Relaxed structures: F-43m BeTe(110) on P-4m2 AlGaAs2(100) [zincblende (110)]

1 cell of BeTe(110) on 1 of AlGaAs2(100), with [1-10] along [010]; the film is strained by +0.5% and +0.1% in the plane and +0.0% along its normal. The learned potential PET-MAD placed the film on the substrate, for up to three pairs of terminations. DFT then relaxed up to 6 Å on each side of the interface, with the rest of the substrate held and the rest of the film rigid, and the same atoms of each slab alone.

The interface (6 Al, 12 As, 10 Be, 6 Ga and 10 Te atoms), relaxed in r2SCAN+rVV10:
44
Lattice="3.9959 0 0 0 5.6719 0 0 0 56" pbc="T T F"
As 1.995 4.082 6.889
Ga 3.993 5.254 7.581
Al 1.998 2.846 9.021
As 3.994 1.431 9.138
As 2.001 4.216 11.093
Ga 0.004 5.653 11.136
As 0 1.421 13.115
Al 1.998 2.836 13.115
Ga 0 0 15.113
As 1.998 4.251 15.113
As 0 1.421 17.11
Al 1.998 2.836 17.11
Ga 0 0 19.108
As 1.998 4.251 19.108
As 0 1.421 21.106
Al 1.998 2.836 21.106
Ga 0 0 23.104
As 1.998 4.251 23.104
As 3.994 1.421 25.105
Al 1.996 2.832 25.092
Ga 0.001 0.006 27.116
As 1.999 4.252 27.077
Al 1.998 2.767 29.005
As 3.995 1.379 29.15
Be 3.993 0.135 30.995
Te 1.996 4.377 31.123
Te 3.992 1.503 33.041
Be 1.994 2.914 33.078
Be 3.99 0.086 35.035
Te 1.992 4.344 35.044
Te 3.988 1.499 37.018
Be 1.99 2.917 37.018
Be 3.988 0.082 39.014
Te 1.99 4.335 39.014
Te 3.988 1.499 41.009
Be 1.99 2.917 41.009
Be 3.988 0.082 43.005
Te 1.99 4.335 43.005
Te 3.99 1.489 44.997
Be 1.991 2.905 44.975
Be 3.99 0.088 47.038
Te 1.992 4.336 46.965
Be 1.991 2.498 48.476
Te 3.99 1.389 49.111

The strained slab of F-43m BeTe(110) alone (10 Be and 10 Te atoms), relaxed in r2SCAN+rVV10:
20
Lattice="3.9959 0 0 0 5.6719 0 0 0 32" pbc="T T F"
Te 1.994 4.226 6.9
Be 3.992 5.341 7.537
Be 1.991 2.925 8.972
Te 3.989 1.502 9.051
Be 3.99 0.072 11.04
Te 1.992 4.325 11.013
Te 3.988 1.499 13.007
Be 1.99 2.917 13.007
Be 3.988 0.082 15.003
Te 1.99 4.335 15.003
Te 3.988 1.499 16.999
Be 1.99 2.917 16.999
Be 3.988 0.082 18.995
Te 1.99 4.335 18.995
Te 3.99 1.489 20.986
Be 1.991 2.905 20.964
Be 3.99 0.088 23.028
Te 1.992 4.336 22.954
Be 1.991 2.498 24.465
Te 3.99 1.389 25.1

The interface (6 Al, 12 As, 10 Be, 6 Ga and 10 Te atoms), relaxed in r2SCAN+rVV10:
44
Lattice="3.9959 0 0 0 5.6719 0 0 0 56" pbc="T T F"
As 3.987 1.241 6.887
Al 1.989 2.427 7.544
Ga 0 0.022 9.034
As 1.997 4.26 9.126
As 3.993 1.405 11.1
Al 1.996 2.828 11.126
Ga 0 0 13.111
As 1.998 4.251 13.111
As 0 1.421 15.109
Al 1.998 2.836 15.109
Ga 0 0 17.107
As 1.998 4.251 17.107
As 0 1.421 19.105
Al 1.998 2.836 19.105
Ga 0 0 21.103
As 1.998 4.251 21.103
As 0 1.421 23.101
Al 1.998 2.836 23.101
As 1.999 4.245 25.108
Ga 0.001 5.665 25.087
As 0.001 1.418 27.076
Al 1.999 2.836 27.122
Ga 0.002 5.59 28.995
As 2 4.2 29.159
Be 1.999 2.971 31.02
Te 0.001 1.544 31.12
Be 3.995 0.093 33.083
Te 1.997 4.354 33.056
Be 1.997 2.938 35.05
Te 3.994 1.522 35.061
Be 3.995 0.1 37.046
Te 1.997 4.354 37.046
Te 3.995 1.518 39.041
Be 1.997 2.936 39.041
Be 3.995 0.1 41.037
Te 1.997 4.354 41.037
Te 3.995 1.518 43.033
Be 1.997 2.936 43.033
Be 0 0.088 45.002
Te 1.999 4.344 45.025
Te 0.001 1.518 46.993
Be 1.998 2.942 47.066
Be 0 5.353 48.503
Te 1.999 4.243 49.138
